Relaxed structures from a DFT study of an adlayer of chd on Ru(0001)

They can include metastable forms and reference structures, such as a clean host or a free molecule. Learned potentials proposed many of the starting structures, and made any amorphous part.

A slab (C6H8Ru100), relaxed in rev-vdW-DF2 with the first 50 atoms held:
114
Lattice="13.5531 0 0 -6.7765 11.7373 0 0 0 25" pbc="T T F"
Ru 0 1.565 6
Ru 2.711 1.565 6
Ru 5.421 1.565 6
Ru 8.132 1.565 6
Ru 10.842 1.565 6
Ru -1.355 3.912 6
Ru 1.355 3.912 6
Ru 4.066 3.912 6
Ru 6.777 3.912 6
Ru 9.487 3.912 6
Ru -2.711 6.26 6
Ru 0 6.26 6
Ru 2.711 6.26 6
Ru 5.421 6.26 6
Ru 8.132 6.26 6
Ru -4.066 8.607 6
Ru -1.355 8.607 6
Ru 1.355 8.607 6
Ru 4.066 8.607 6
Ru 6.776 8.607 6
Ru -5.421 10.955 6
Ru -2.711 10.955 6
Ru 0 10.955 6
Ru 2.711 10.955 6
Ru 5.421 10.955 6
Ru 1.355 0.782 8.138
Ru 4.066 0.782 8.138
Ru 6.777 0.782 8.138
Ru 9.487 0.782 8.138
Ru 12.198 0.782 8.138
Ru 0 3.13 8.138
Ru 2.711 3.13 8.138
Ru 5.421 3.13 8.138
Ru 8.132 3.13 8.138
Ru 10.843 3.13 8.138
Ru -1.355 5.477 8.138
Ru 1.355 5.477 8.138
Ru 4.066 5.477 8.138
Ru 6.777 5.477 8.138
Ru 9.487 5.477 8.138
Ru -2.711 7.825 8.138
Ru 0 7.825 8.138
Ru 2.711 7.825 8.138
Ru 5.421 7.825 8.138
Ru 8.132 7.825 8.138
Ru -4.066 10.172 8.138
Ru -1.355 10.172 8.138
Ru 1.355 10.172 8.138
Ru 4.066 10.172 8.138
Ru 6.777 10.172 8.138
Ru 0 1.563 10.276
Ru 2.709 1.566 10.272
Ru 5.42 1.571 10.275
Ru 8.134 1.567 10.266
Ru 10.845 1.569 10.272
Ru -1.354 3.913 10.277
Ru 1.352 3.91 10.279
Ru 4.057 3.914 10.259
Ru 6.78 3.912 10.261
Ru 9.489 3.907 10.261
Ru -2.709 6.261 10.287
Ru -0.002 6.259 10.277
Ru 2.704 6.262 10.286
Ru 5.415 6.261 10.267
Ru 8.125 6.263 10.274
Ru -4.067 8.61 10.279
Ru -1.359 8.604 10.277
Ru 1.354 8.608 10.273
Ru 4.066 8.611 10.278
Ru 6.776 8.61 10.268
Ru -0.003 10.944 10.286
Ru -5.423 10.957 10.275
Ru -2.712 10.955 10.279
Ru 2.711 10.951 10.275
Ru 5.422 10.957 10.275
Ru 6.789 0.735 12.328
Ru 1.36 0.783 12.344
Ru 4.053 0.774 12.336
Ru 9.506 0.765 12.333
Ru 12.194 0.783 12.343
Ru 0 3.13 12.344
Ru 2.697 3.122 12.339
Ru 10.857 3.117 12.337
Ru -1.346 5.473 12.342
Ru 1.351 5.473 12.342
Ru 4.028 5.502 12.333
Ru 9.499 5.485 12.345
Ru -2.712 7.829 12.342
Ru 0 7.823 12.342
Ru 2.713 7.824 12.343
Ru 5.405 7.858 12.331
Ru 8.138 7.861 12.329
Ru -4.064 10.179 12.344
Ru -1.364 10.164 12.344
Ru 1.359 10.169 12.341
Ru 4.069 10.173 12.343
Ru 6.777 10.172 12.341
Ru 5.443 3.12 12.373
Ru 8.126 3.066 12.37
Ru 6.779 5.512 12.384
H 9.206 5.372 14.335
C 7.5 2.809 14.453
C 6.081 3.266 14.451
C 5.898 4.699 14.485
C 7.002 5.612 14.561
H 7.57 1.739 14.716
H 4.893 5.087 14.712
H 6.735 6.63 14.866
H 5.326 2.662 14.975
C 8.352 5.132 15.056
H 9.428 3.27 15.367
C 8.392 3.64 15.379
H 8.654 5.733 15.933
H 8.012 3.506 16.413

A slab (C6H8Ru100), relaxed in rev-vdW-DF2 with the first 50 atoms held:
114
Lattice="13.5531 0 0 -6.7765 11.7373 0 0 0 25" pbc="T T F"
Ru 0 1.565 6
Ru 2.711 1.565 6
Ru 5.421 1.565 6
Ru 8.132 1.565 6
Ru 10.842 1.565 6
Ru -1.355 3.912 6
Ru 1.355 3.912 6
Ru 4.066 3.912 6
Ru 6.777 3.912 6
Ru 9.487 3.912 6
Ru -2.711 6.26 6
Ru 0 6.26 6
Ru 2.711 6.26 6
Ru 5.421 6.26 6
Ru 8.132 6.26 6
Ru -4.066 8.607 6
Ru -1.355 8.607 6
Ru 1.355 8.607 6
Ru 4.066 8.607 6
Ru 6.776 8.607 6
Ru -5.421 10.955 6
Ru -2.711 10.955 6
Ru 0 10.955 6
Ru 2.711 10.955 6
Ru 5.421 10.955 6
Ru 1.355 0.782 8.138
Ru 4.066 0.782 8.138
Ru 6.777 0.782 8.138
Ru 9.487 0.782 8.138
Ru 12.198 0.782 8.138
Ru 0 3.13 8.138
Ru 2.711 3.13 8.138
Ru 5.421 3.13 8.138
Ru 8.132 3.13 8.138
Ru 10.843 3.13 8.138
Ru -1.355 5.477 8.138
Ru 1.355 5.477 8.138
Ru 4.066 5.477 8.138
Ru 6.777 5.477 8.138
Ru 9.487 5.477 8.138
Ru -2.711 7.825 8.138
Ru 0 7.825 8.138
Ru 2.711 7.825 8.138
Ru 5.421 7.825 8.138
Ru 8.132 7.825 8.138
Ru -4.066 10.172 8.138
Ru -1.355 10.172 8.138
Ru 1.355 10.172 8.138
Ru 4.066 10.172 8.138
Ru 6.777 10.172 8.138
Ru -0.009 1.563 10.248
Ru 2.709 1.556 10.264
Ru 5.423 1.564 10.277
Ru 8.133 1.565 10.274
Ru 10.842 1.563 10.278
Ru -1.364 3.921 10.275
Ru 1.369 3.908 10.282
Ru 4.059 3.91 10.276
Ru 6.78 3.916 10.274
Ru 9.491 3.913 10.276
Ru -2.71 6.264 10.277
Ru 0.003 6.259 10.277
Ru 2.707 6.261 10.271
Ru 5.423 6.264 10.279
Ru 8.135 6.261 10.269
Ru -4.066 8.61 10.281
Ru -1.353 8.61 10.277
Ru 1.356 8.612 10.276
Ru 4.064 8.607 10.274
Ru 6.775 8.607 10.277
Ru -5.423 10.963 10.274
Ru -2.707 10.955 10.281
Ru 0.003 10.952 10.272
Ru 2.706 10.953 10.274
Ru 5.421 10.957 10.269
Ru 6.787 0.785 12.337
Ru 9.491 0.785 12.34
Ru 12.171 0.765 12.328
Ru -0.027 3.142 12.338
Ru 8.14 3.123 12.341
Ru 10.821 3.134 12.335
Ru 5.477 3.162 12.322
Ru -1.364 5.497 12.335
Ru 1.356 5.507 12.332
Ru 4.085 5.498 12.334
Ru 6.781 5.481 12.337
Ru 9.491 5.479 12.34
Ru -2.701 7.828 12.342
Ru 0.004 7.818 12.344
Ru 2.715 7.822 12.342
Ru 5.417 7.828 12.342
Ru 8.136 7.826 12.34
Ru -4.07 10.134 12.331
Ru 6.767 10.14 12.33
Ru -1.354 10.172 12.343
Ru 1.355 10.173 12.344
Ru 4.067 10.171 12.338
Ru 1.322 0.751 12.449
Ru 4.123 0.776 12.36
Ru 2.758 3.145 12.425
H -0.272 3.36 14.185
C 3.059 1.776 14.335
C 1.978 0.809 14.513
C 0.627 1.269 14.548
H 4.097 1.391 14.479
C 2.826 3.175 14.599
H -0.12 0.546 14.891
C 0.339 2.71 14.923
H 3.703 3.758 14.899
H -4.543 11.548 14.877
H 1.353 4.588 15.309
C 1.566 3.508 15.369
H -0.422 2.703 15.725
H 1.754 3.282 16.438

A slab (C6H8Ru100), relaxed in rev-vdW-DF2 with the first 50 atoms held:
114
Lattice="13.5531 0 0 -6.7765 11.7373 0 0 0 25" pbc="T T F"
Ru 0 1.565 6
Ru 2.711 1.565 6
Ru 5.421 1.565 6
Ru 8.132 1.565 6
Ru 10.842 1.565 6
Ru -1.355 3.912 6
Ru 1.355 3.912 6
Ru 4.066 3.912 6
Ru 6.777 3.912 6
Ru 9.487 3.912 6
Ru -2.711 6.26 6
Ru 0 6.26 6
Ru 2.711 6.26 6
Ru 5.421 6.26 6
Ru 8.132 6.26 6
Ru -4.066 8.607 6
Ru -1.355 8.607 6
Ru 1.355 8.607 6
Ru 4.066 8.607 6
Ru 6.776 8.607 6
Ru -5.421 10.955 6
Ru -2.711 10.955 6
Ru 0 10.955 6
Ru 2.711 10.955 6
Ru 5.421 10.955 6
Ru 1.355 0.782 8.138
Ru 4.066 0.782 8.138
Ru 6.777 0.782 8.138
Ru 9.487 0.782 8.138
Ru 12.198 0.782 8.138
Ru 0 3.13 8.138
Ru 2.711 3.13 8.138
Ru 5.421 3.13 8.138
Ru 8.132 3.13 8.138
Ru 10.843 3.13 8.138
Ru -1.355 5.477 8.138
Ru 1.355 5.477 8.138
Ru 4.066 5.477 8.138
Ru 6.777 5.477 8.138
Ru 9.487 5.477 8.138
Ru -2.711 7.825 8.138
Ru 0 7.825 8.138
Ru 2.711 7.825 8.138
Ru 5.421 7.825 8.138
Ru 8.132 7.825 8.138
Ru -4.066 10.172 8.138
Ru -1.355 10.172 8.138
Ru 1.355 10.172 8.138
Ru 4.066 10.172 8.138
Ru 6.777 10.172 8.138
Ru -1.36 8.601 10.245
Ru 0.001 1.564 10.269
Ru 2.709 1.568 10.277
Ru 5.424 1.569 10.274
Ru 8.133 1.565 10.277
Ru 10.841 1.564 10.276
Ru -1.354 3.911 10.276
Ru 1.359 3.908 10.278
Ru 4.068 3.911 10.276
Ru 6.776 3.917 10.274
Ru 9.486 3.914 10.273
Ru -2.712 6.259 10.279
Ru 0.002 6.263 10.278
Ru 2.712 6.26 10.272
Ru 5.427 6.256 10.275
Ru 8.128 6.258 10.275
Ru -4.071 8.603 10.277
Ru 1.348 8.606 10.286
Ru 4.062 8.606 10.272
Ru 6.78 8.604 10.276
Ru -5.423 10.956 10.277
Ru -2.712 10.956 10.26
Ru 0.009 10.961 10.261
Ru 2.712 10.957 10.279
Ru 5.422 10.951 10.276
Ru 1.359 0.778 12.34
Ru 4.046 0.797 12.326
Ru 6.775 0.827 12.342
Ru 9.518 0.818 12.338
Ru 12.201 0.78 12.337
Ru 0.005 3.126 12.337
Ru 2.721 3.128 12.345
Ru 5.425 3.127 12.342
Ru 8.136 3.125 12.339
Ru 10.837 3.132 12.34
Ru -1.361 5.43 12.33
Ru 1.368 5.447 12.334
Ru 4.069 5.478 12.341
Ru 6.778 5.475 12.344
Ru 9.493 5.474 12.34
Ru -2.737 7.804 12.349
Ru 2.751 7.785 12.324
Ru 5.422 7.825 12.343
Ru 8.137 7.822 12.344
Ru -4.093 10.184 12.326
Ru -1.374 10.178 12.333
Ru 4.111 10.175 12.334
Ru 6.779 10.162 12.342
Ru 0.007 7.772 12.421
Ru 1.377 10.199 12.458
H 2.333 9.796 13.894
C -1.107 8.488 14.386
C -1.115 9.942 14.442
C 0.168 10.63 14.4
C 0.11 7.753 14.598
H -2.072 7.975 14.576
H 0.133 11.695 14.675
C 1.417 9.919 14.77
H -0.013 6.717 14.932
H -1.957 10.442 14.93
H 2.187 7.935 15.182
C 1.239 8.493 15.286
H 2.047 10.544 15.422
H 1.022 8.546 16.373

A slab (C6H8Ru100), relaxed in rev-vdW-DF2 with the first 50 atoms held:
114
Lattice="13.5531 0 0 -6.7765 11.7373 0 0 0 25" pbc="T T F"
Ru 0 1.565 6
Ru 2.711 1.565 6
Ru 5.421 1.565 6
Ru 8.132 1.565 6
Ru 10.842 1.565 6
Ru -1.355 3.912 6
Ru 1.355 3.912 6
Ru 4.066 3.912 6
Ru 6.777 3.912 6
Ru 9.487 3.912 6
Ru -2.711 6.26 6
Ru 0 6.26 6
Ru 2.711 6.26 6
Ru 5.421 6.26 6
Ru 8.132 6.26 6
Ru -4.066 8.607 6
Ru -1.355 8.607 6
Ru 1.355 8.607 6
Ru 4.066 8.607 6
Ru 6.776 8.607 6
Ru -5.421 10.955 6
Ru -2.711 10.955 6
Ru 0 10.955 6
Ru 2.711 10.955 6
Ru 5.421 10.955 6
Ru 1.355 0.782 8.138
Ru 4.066 0.782 8.138
Ru 6.777 0.782 8.138
Ru 9.487 0.782 8.138
Ru 12.198 0.782 8.138
Ru 0 3.13 8.138
Ru 2.711 3.13 8.138
Ru 5.421 3.13 8.138
Ru 8.132 3.13 8.138
Ru 10.843 3.13 8.138
Ru -1.355 5.477 8.138
Ru 1.355 5.477 8.138
Ru 4.066 5.477 8.138
Ru 6.777 5.477 8.138
Ru 9.487 5.477 8.138
Ru -2.711 7.825 8.138
Ru 0 7.825 8.138
Ru 2.711 7.825 8.138
Ru 5.421 7.825 8.138
Ru 8.132 7.825 8.138
Ru -4.066 10.172 8.138
Ru -1.355 10.172 8.138
Ru 1.355 10.172 8.138
Ru 4.066 10.172 8.138
Ru 6.777 10.172 8.138
Ru 0.001 1.573 10.279
Ru 2.711 1.559 10.279
Ru 5.423 1.564 10.268
Ru 8.13 1.561 10.274
Ru 10.843 1.562 10.266
Ru -1.357 3.919 10.26
Ru 1.347 3.916 10.278
Ru 4.077 3.918 10.269
Ru 6.775 3.91 10.276
Ru 9.486 3.91 10.273
Ru -2.716 6.265 10.279
Ru -0.001 6.255 10.266
Ru 2.711 6.258 10.273
Ru 5.423 6.259 10.285
Ru 8.132 6.258 10.276
Ru -4.064 8.606 10.275
Ru -1.352 8.606 10.28
Ru 1.356 8.603 10.266
Ru 4.068 8.611 10.276
Ru 6.78 8.606 10.274
Ru -5.42 10.957 10.281
Ru -2.708 10.954 10.277
Ru 0.001 10.957 10.273
Ru 2.71 10.955 10.273
Ru 5.42 10.954 10.279
Ru 1.357 0.742 12.336
Ru 4.083 0.756 12.336
Ru 6.774 0.783 12.344
Ru 9.49 0.778 12.339
Ru 12.189 0.762 12.334
Ru 2.741 3.099 12.343
Ru 5.451 3.124 12.334
Ru 8.135 3.127 12.339
Ru 10.8 3.108 12.322
Ru 4.099 5.503 12.334
Ru 6.783 5.472 12.342
Ru 9.485 5.473 12.336
Ru -2.704 7.828 12.34
Ru 5.426 7.828 12.34
Ru 8.135 7.823 12.341
Ru -0.003 7.851 12.329
Ru 2.722 7.866 12.331
Ru -4.063 10.174 12.343
Ru -1.348 10.166 12.34
Ru 1.357 10.167 12.338
Ru 4.064 10.172 12.342
Ru 6.778 10.172 12.339
Ru -0.026 3.109 12.409
Ru -1.391 5.481 12.356
Ru 1.42 5.475 12.446
H 3.011 2.826 14.168
C -0.236 4.595 14.358
H -1.255 5.031 14.495
C 2.213 4.962 14.528
C 0.886 5.499 14.537
C -0.076 3.178 14.582
H 3.009 5.643 14.848
H -0.987 2.647 14.884
C 2.426 3.509 14.904
H 0.691 6.517 14.883
H 1.32 1.684 15.289
C 1.163 2.773 15.351
H 3.192 3.479 15.701
H 0.99 3.008 16.422

A slab (C12H16Ru100), relaxed in rev-vdW-DF2 with the first 50 atoms held:
128
Lattice="13.5531 0 0 -6.7765 11.7373 0 0 0 25" pbc="T T F"
Ru 0 1.565 6
Ru 2.711 1.565 6
Ru 5.421 1.565 6
Ru 8.132 1.565 6
Ru 10.842 1.565 6
Ru -1.355 3.912 6
Ru 1.355 3.912 6
Ru 4.066 3.912 6
Ru 6.777 3.912 6
Ru 9.487 3.912 6
Ru -2.711 6.26 6
Ru 0 6.26 6
Ru 2.711 6.26 6
Ru 5.421 6.26 6
Ru 8.132 6.26 6
Ru -4.066 8.607 6
Ru -1.355 8.607 6
Ru 1.355 8.607 6
Ru 4.066 8.607 6
Ru 6.776 8.607 6
Ru -5.421 10.955 6
Ru -2.711 10.955 6
Ru 0 10.955 6
Ru 2.711 10.955 6
Ru 5.421 10.955 6
Ru 1.355 0.782 8.138
Ru 4.066 0.782 8.138
Ru 6.777 0.782 8.138
Ru 9.487 0.782 8.138
Ru 12.198 0.782 8.138
Ru 0 3.13 8.138
Ru 2.711 3.13 8.138
Ru 5.421 3.13 8.138
Ru 8.132 3.13 8.138
Ru 10.843 3.13 8.138
Ru -1.355 5.477 8.138
Ru 1.355 5.477 8.138
Ru 4.066 5.477 8.138
Ru 6.777 5.477 8.138
Ru 9.487 5.477 8.138
Ru -2.711 7.825 8.138
Ru 0 7.825 8.138
Ru 2.711 7.825 8.138
Ru 5.421 7.825 8.138
Ru 8.132 7.825 8.138
Ru -4.066 10.172 8.138
Ru -1.355 10.172 8.138
Ru 1.355 10.172 8.138
Ru 4.066 10.172 8.138
Ru 6.777 10.172 8.138
Ru 0 1.563 10.277
Ru 2.714 1.566 10.281
Ru 5.42 1.569 10.281
Ru 8.134 1.564 10.274
Ru 10.845 1.571 10.265
Ru -1.361 3.918 10.263
Ru 1.358 3.912 10.296
Ru 4.062 3.91 10.278
Ru 6.767 3.917 10.286
Ru 9.487 3.915 10.264
Ru -2.708 6.261 10.264
Ru -0.004 6.267 10.275
Ru 2.716 6.26 10.263
Ru 5.42 6.255 10.27
Ru 8.127 6.261 10.274
Ru -4.066 8.607 10.278
Ru -1.359 8.614 10.267
Ru 1.353 8.603 10.264
Ru 4.065 8.598 10.279
Ru 6.783 8.608 10.278
Ru 2.7 10.949 10.262
Ru -5.42 10.956 10.264
Ru -2.713 10.957 10.286
Ru -0.004 10.961 10.257
Ru 5.428 10.959 10.277
Ru 1.393 0.774 12.331
Ru 4.077 0.785 12.347
Ru 6.765 0.792 12.335
Ru 0.011 3.135 12.341
Ru 2.722 3.123 12.343
Ru 5.412 3.124 12.348
Ru 8.098 3.163 12.327
Ru -1.393 5.474 12.325
Ru 1.358 5.469 12.343
Ru 4.084 5.471 12.338
Ru 6.773 5.482 12.343
Ru 9.484 5.501 12.331
Ru -2.745 7.819 12.331
Ru 5.447 7.822 12.335
Ru 8.136 7.825 12.345
Ru 6.805 10.143 12.33
Ru -4.063 10.173 12.343
Ru -1.389 10.192 12.334
Ru 4.117 10.15 12.313
Ru 9.494 0.816 12.365
Ru 12.238 0.778 12.396
Ru 10.778 3.16 12.372
Ru -0.035 7.805 12.39
Ru 2.755 7.85 12.371
Ru 1.373 10.15 12.378
H 1.271 5.749 14.348
C 9.942 1.277 14.446
H -0.252 2.979 14.355
C 1.57 9.505 14.45
C 11.108 0.421 14.488
C 10.239 2.739 14.451
C 2.661 8.485 14.459
C 0.23 8.957 14.488
C 12.442 0.941 14.574
C -0.023 7.547 14.567
H 9.337 3.324 14.707
H 3.633 8.935 14.727
H -0.601 9.642 14.715
H 4.185 11.095 14.721
H 13.202 0.211 14.875
H -1.042 7.281 14.866
H 9.05 0.922 14.982
H 1.718 10.449 14.996
C -0.875 2.352 15.076
C 1.057 6.607 15.07
C 11.389 3.109 15.391
H -1.986 4.197 15.382
H 3.205 6.589 15.391
C 2.372 7.309 15.396
H 0.68 6.054 15.95
H -0.212 2.319 15.96
H 11.079 2.841 16.423
H 2.297 7.713 16.428

A slab (C12H16Ru100), relaxed in rev-vdW-DF2 with the first 50 atoms held:
128
Lattice="13.5531 0 0 -6.7765 11.7373 0 0 0 25" pbc="T T F"
Ru 0 1.565 6
Ru 2.711 1.565 6
Ru 5.421 1.565 6
Ru 8.132 1.565 6
Ru 10.842 1.565 6
Ru -1.355 3.912 6
Ru 1.355 3.912 6
Ru 4.066 3.912 6
Ru 6.777 3.912 6
Ru 9.487 3.912 6
Ru -2.711 6.26 6
Ru 0 6.26 6
Ru 2.711 6.26 6
Ru 5.421 6.26 6
Ru 8.132 6.26 6
Ru -4.066 8.607 6
Ru -1.355 8.607 6
Ru 1.355 8.607 6
Ru 4.066 8.607 6
Ru 6.776 8.607 6
Ru -5.421 10.955 6
Ru -2.711 10.955 6
Ru 0 10.955 6
Ru 2.711 10.955 6
Ru 5.421 10.955 6
Ru 1.355 0.782 8.138
Ru 4.066 0.782 8.138
Ru 6.777 0.782 8.138
Ru 9.487 0.782 8.138
Ru 12.198 0.782 8.138
Ru 0 3.13 8.138
Ru 2.711 3.13 8.138
Ru 5.421 3.13 8.138
Ru 8.132 3.13 8.138
Ru 10.843 3.13 8.138
Ru -1.355 5.477 8.138
Ru 1.355 5.477 8.138
Ru 4.066 5.477 8.138
Ru 6.777 5.477 8.138
Ru 9.487 5.477 8.138
Ru -2.711 7.825 8.138
Ru 0 7.825 8.138
Ru 2.711 7.825 8.138
Ru 5.421 7.825 8.138
Ru 8.132 7.825 8.138
Ru -4.066 10.172 8.138
Ru -1.355 10.172 8.138
Ru 1.355 10.172 8.138
Ru 4.066 10.172 8.138
Ru 6.777 10.172 8.138
Ru 5.416 10.954 10.248
Ru 0.017 1.56 10.278
Ru 2.706 1.562 10.274
Ru 5.423 1.569 10.272
Ru 8.134 1.57 10.28
Ru 10.832 1.567 10.279
Ru -1.356 3.909 10.26
Ru 1.353 3.916 10.259
Ru 4.067 3.914 10.276
Ru 6.782 3.919 10.26
Ru 9.495 3.919 10.263
Ru -2.709 6.252 10.283
Ru -0.008 6.26 10.283
Ru 2.709 6.259 10.278
Ru 5.414 6.26 10.275
Ru 8.134 6.263 10.281
Ru -4.072 8.617 10.275
Ru -1.349 8.608 10.278
Ru 1.349 8.605 10.279
Ru 4.065 8.613 10.266
Ru 6.773 8.617 10.287
Ru -5.418 10.946 10.262
Ru -2.709 10.958 10.271
Ru 0.001 10.956 10.274
Ru 2.71 10.956 10.278
Ru 4.121 0.814 12.322
Ru 6.785 0.782 12.34
Ru 9.462 0.792 12.333
Ru 12.172 0.789 12.324
Ru 0.047 3.132 12.314
Ru 5.431 3.135 12.336
Ru 8.113 3.118 12.326
Ru 10.849 3.118 12.346
Ru 2.727 3.154 12.331
Ru 1.378 5.474 12.335
Ru 4.063 5.476 12.344
Ru 6.736 5.474 12.329
Ru 0.029 7.845 12.34
Ru 2.71 7.822 12.337
Ru 5.404 7.796 12.33
Ru 8.089 7.803 12.318
Ru -2.693 7.863 12.337
Ru -4.019 10.192 12.35
Ru -1.335 10.198 12.332
Ru 1.356 10.175 12.342
Ru 4.039 10.157 12.324
Ru 1.402 0.798 12.438
Ru -1.324 5.462 12.423
Ru 9.457 5.535 12.463
Ru 6.739 10.146 12.458
H 11.914 0.912 14.206
H -2.677 8.164 14.21
C -5.042 11.198 14.345
C -2.475 4.497 14.364
H 11.236 3.4 14.495
C 9.719 4.976 14.539
C 7.457 10.197 14.507
H -3.994 10.851 14.498
C 1.452 0.852 14.612
C -1.353 5.376 14.596
C 9.478 6.387 14.559
C 6.091 10.611 14.566
H 2.309 1.465 14.91
H 8.951 4.268 14.863
H -0.419 4.881 14.888
H 8.48 6.69 14.892
H 7.743 9.203 14.864
H 5.375 9.861 14.913
C 12.536 0.302 14.957
C -2.95 7.326 14.954
H -0.056 2.21 15.345
H -0.816 7.335 15.338
C 0.188 1.136 15.395
C -1.66 6.628 15.39
H 11.783 0.269 15.766
H -3.316 7.98 15.767
H 0.394 0.91 16.462
H -1.77 6.336 16.455

A slab (C12H16Ru100), relaxed in rev-vdW-DF2 with the first 50 atoms held:
128
Lattice="13.5531 0 0 -6.7765 11.7373 0 0 0 25" pbc="T T F"
Ru 0 1.565 6
Ru 2.711 1.565 6
Ru 5.421 1.565 6
Ru 8.132 1.565 6
Ru 10.842 1.565 6
Ru -1.355 3.912 6
Ru 1.355 3.912 6
Ru 4.066 3.912 6
Ru 6.777 3.912 6
Ru 9.487 3.912 6
Ru -2.711 6.26 6
Ru 0 6.26 6
Ru 2.711 6.26 6
Ru 5.421 6.26 6
Ru 8.132 6.26 6
Ru -4.066 8.607 6
Ru -1.355 8.607 6
Ru 1.355 8.607 6
Ru 4.066 8.607 6
Ru 6.776 8.607 6
Ru -5.421 10.955 6
Ru -2.711 10.955 6
Ru 0 10.955 6
Ru 2.711 10.955 6
Ru 5.421 10.955 6
Ru 1.355 0.782 8.138
Ru 4.066 0.782 8.138
Ru 6.777 0.782 8.138
Ru 9.487 0.782 8.138
Ru 12.198 0.782 8.138
Ru 0 3.13 8.138
Ru 2.711 3.13 8.138
Ru 5.421 3.13 8.138
Ru 8.132 3.13 8.138
Ru 10.843 3.13 8.138
Ru -1.355 5.477 8.138
Ru 1.355 5.477 8.138
Ru 4.066 5.477 8.138
Ru 6.777 5.477 8.138
Ru 9.487 5.477 8.138
Ru -2.711 7.825 8.138
Ru 0 7.825 8.138
Ru 2.711 7.825 8.138
Ru 5.421 7.825 8.138
Ru 8.132 7.825 8.138
Ru -4.066 10.172 8.138
Ru -1.355 10.172 8.138
Ru 1.355 10.172 8.138
Ru 4.066 10.172 8.138
Ru 6.777 10.172 8.138
Ru 0.001 1.562 10.274
Ru 2.718 1.566 10.28
Ru 5.423 1.566 10.28
Ru 8.134 1.568 10.271
Ru 10.845 1.573 10.261
Ru -1.361 3.92 10.262
Ru 1.359 3.904 10.287
Ru 4.062 3.916 10.279
Ru 6.768 3.917 10.286
Ru 9.487 3.912 10.265
Ru -2.706 6.262 10.265
Ru -0.004 6.26 10.252
Ru 2.712 6.277 10.284
Ru 5.421 6.259 10.268
Ru 8.128 6.261 10.273
Ru -4.065 8.607 10.276
Ru -1.352 8.604 10.274
Ru 1.341 8.61 10.266
Ru 4.06 8.596 10.293
Ru 6.783 8.605 10.281
Ru -5.418 10.958 10.261
Ru -2.709 10.953 10.28
Ru 0.001 10.959 10.276
Ru 2.704 10.95 10.26
Ru 5.425 10.954 10.268
Ru 1.396 0.774 12.327
Ru 4.083 0.782 12.347
Ru 6.768 0.777 12.336
Ru 0.011 3.12 12.334
Ru 2.727 3.112 12.337
Ru 5.408 3.13 12.349
Ru 8.097 3.163 12.328
Ru -1.394 5.484 12.324
Ru 1.355 5.455 12.334
Ru 4.093 5.463 12.333
Ru 6.776 5.484 12.344
Ru 9.485 5.5 12.331
Ru -2.739 7.825 12.331
Ru 5.453 7.832 12.338
Ru 8.139 7.822 12.347
Ru 6.808 10.142 12.326
Ru -4.063 10.175 12.34
Ru -1.383 10.189 12.33
Ru 4.127 10.165 12.309
Ru 9.495 0.81 12.361
Ru 12.235 0.769 12.39
Ru 10.785 3.158 12.375
Ru 2.746 7.856 12.438
Ru 1.358 10.202 12.35
Ru -0.046 7.808 12.466
H 1.385 5.146 14.199
H -0.246 2.949 14.349
C 9.96 1.238 14.441
C 1.782 8.805 14.35
C 11.133 0.386 14.473
C 10.252 2.701 14.452
C 0.391 8.384 14.521
H 1.988 9.888 14.504
C 12.464 0.909 14.569
C 0.077 6.992 14.571
C 2.852 7.869 14.61
H 9.348 3.28 14.714
H 4.216 11.053 14.693
H 13.229 0.182 14.861
C 1.157 5.994 14.946
H -0.927 6.741 14.927
H 3.813 8.303 14.906
H -0.327 9.124 14.883
H 9.075 0.875 14.985
C -0.86 2.32 15.075
H 3.289 5.877 15.322
C 11.4 3.069 15.396
H -1.981 4.157 15.394
C 2.48 6.623 15.385
H 0.761 5.351 15.756
H -0.193 2.287 15.957
H 11.092 2.792 16.426
H 2.39 6.905 16.454
